Relaxed structures: Pnma PtSi(101) on Fm-3m GeTe(111)

2 cells of PtSi(101) on 4 of GeTe(111), with [010] along [1-21]; the film is strained by +3.0% and +0.9% in the plane and −1.4% along its normal. The learned potential PET-MAD placed the film on the substrate, for up to three pairs of terminations. DFT then relaxed up to 6 Å on each side of the interface, with the rest of the substrate held and the rest of the film rigid, and the same atoms of each slab alone.

The interface (28 Ge, 24 Pt, 24 Si and 28 Te atoms), relaxed in r2SCAN+rVV10:
104
Lattice="0 7.2808 0 -8.4071 0 0 0 0 50.4" pbc="T T F"
Ge -6.291 6.057 7.33
Ge -2.088 6.057 7.33
Te -6.301 1.146 8.72
Te -2.098 1.146 8.72
Te -8.393 4.823 8.701
Te -4.189 4.823 8.701
Ge -8.399 0.042 10.255
Ge -4.196 0.042 10.255
Ge -6.301 3.708 10.773
Ge -2.097 3.708 10.773
Te -8.403 2.41 12.237
Te -4.2 2.41 12.237
Te -6.304 6.015 12.323
Te -2.101 6.015 12.323
Ge -6.305 1.214 14.004
Ge -2.102 1.214 14.004
Ge -4.204 4.854 14.004
Ge 0 4.854 14.004
Te -4.204 0 15.72
Te 0 0 15.72
Te -6.305 3.64 15.72
Te -2.102 3.64 15.72
Ge -4.204 2.427 17.437
Ge 0 2.427 17.437
Ge -6.305 6.067 17.437
Ge -2.102 6.067 17.437
Te -6.305 1.214 19.153
Te -2.102 1.214 19.153
Te -4.204 4.854 19.153
Te 0 4.854 19.153
Ge -4.204 0 20.869
Ge 0 0 20.869
Ge -6.305 3.64 20.869
Ge -2.102 3.64 20.869
Te -4.204 2.427 22.585
Te 0 2.427 22.585
Te -6.305 6.067 22.585
Te -2.102 6.067 22.585
Ge -6.305 1.214 24.301
Ge -2.102 1.214 24.301
Ge -4.204 4.854 24.301
Ge 0 4.854 24.301
Te -8.377 0.037 25.966
Te -4.223 0.044 25.983
Te -6.301 3.675 26.008
Te -2.099 3.665 26.049
Ge -2.092 6.048 27.376
Ge -6.309 6.051 27.362
Ge -3.944 2.333 28.427
Ge -0.25 2.259 28.508
Te -0.114 4.932 29.322
Te -4.074 5.004 29.286
Te -6.272 1.415 29.998
Te -2.152 1.325 30.323
Ge -6.266 4.069 30.593
Ge -2.138 4.835 31.197
Pt -6.636 1.071 32.729
Pt -2.273 2.9 32.697
Pt -2.28 6.614 32.824
Si -8.209 2.912 32.911
Pt -6.592 4.754 32.87
Si -8.224 6.554 32.873
Si -4.738 2.932 33.35
Si -4.741 6.601 33.353
Si -2.682 4.736 34.241
Si -2.701 1.145 34.315
Si -7.555 1.121 34.949
Si -7.581 4.79 35.039
Pt -5.087 1.149 35.132
Pt -5.037 4.771 35.138
Pt -0.841 2.93 35.183
Pt -0.82 6.629 35.214
Pt -2.647 1.138 36.699
Pt -6.795 2.966 36.715
Pt -2.643 4.765 36.658
Pt -6.778 6.6 36.722
Si -4.324 6.596 36.842
Si -4.334 2.95 36.851
Si -0.855 2.942 37.547
Si -0.855 6.582 37.547
Si -7.151 1.143 38.301
Si -7.151 4.784 38.301
Si -3.644 1.13 39.016
Si -3.644 4.771 39.016
Pt -1.181 1.126 39.12
Pt -1.181 4.767 39.12
Pt -5.326 2.954 39.174
Pt -5.326 6.594 39.174
Pt -7.18 1.132 40.645
Pt -7.18 4.772 40.645
Pt -2.887 2.952 40.688
Pt -2.887 6.592 40.688
Si -0.377 2.951 40.88
Si -0.377 6.592 40.88
Si -5.222 2.949 41.596
Si -5.222 6.59 41.596
Si -3.126 1.129 42.503
Si -3.126 4.769 42.503
Pt -5.558 1.128 42.981
Pt -1.247 2.95 43.017
Pt -5.558 4.769 42.981
Pt -1.247 6.59 43.017
Si -8.051 1.131 43.097
Si -8.051 4.771 43.097

The strained slab of Pnma PtSi(101) alone (24 Pt and 24 Si atoms), relaxed in r2SCAN+rVV10:
48
Lattice="0 7.2808 0 -8.4071 0 0 0 0 24" pbc="T T F"
Si -8.266 2.84 6.809
Si -8.285 6.474 6.799
Pt -6.725 0.981 6.896
Pt -6.717 4.647 6.899
Pt -2.328 2.927 7.008
Pt -2.339 6.562 7.002
Si -4.761 2.969 7.497
Si -4.77 6.598 7.495
Si -2.728 1.107 8.353
Si -2.728 4.748 8.358
Si -7.543 1.116 9.062
Si -7.543 4.76 9.063
Pt -5.088 1.167 9.255
Pt -0.718 2.935 9.302
Pt -5.087 4.804 9.265
Pt -0.724 6.575 9.303
Pt -2.586 1.109 10.764
Pt -2.584 4.749 10.767
Si -4.276 2.941 10.922
Pt -6.738 2.971 10.852
Pt -6.738 6.611 10.851
Si -4.276 6.583 10.922
Si -0.815 2.943 11.628
Si -0.815 6.583 11.628
Si -7.111 1.145 12.381
Si -7.111 4.785 12.381
Si -3.604 1.132 13.096
Si -3.604 4.772 13.096
Pt -1.141 1.128 13.201
Pt -1.141 4.768 13.201
Pt -5.286 2.955 13.254
Pt -5.286 6.596 13.254
Pt -7.141 1.134 14.725
Pt -7.141 4.774 14.725
Pt -2.848 2.954 14.769
Pt -2.848 6.594 14.769
Si -0.338 2.953 14.96
Si -0.338 6.594 14.96
Si -5.183 2.951 15.676
Si -5.183 6.591 15.676
Si -3.087 1.13 16.583
Si -3.087 4.771 16.583
Pt -5.519 1.13 17.061
Pt -1.207 2.951 17.097
Pt -5.519 4.77 17.061
Pt -1.207 6.592 17.097
Si -8.011 1.132 17.178
Si -8.011 4.772 17.178
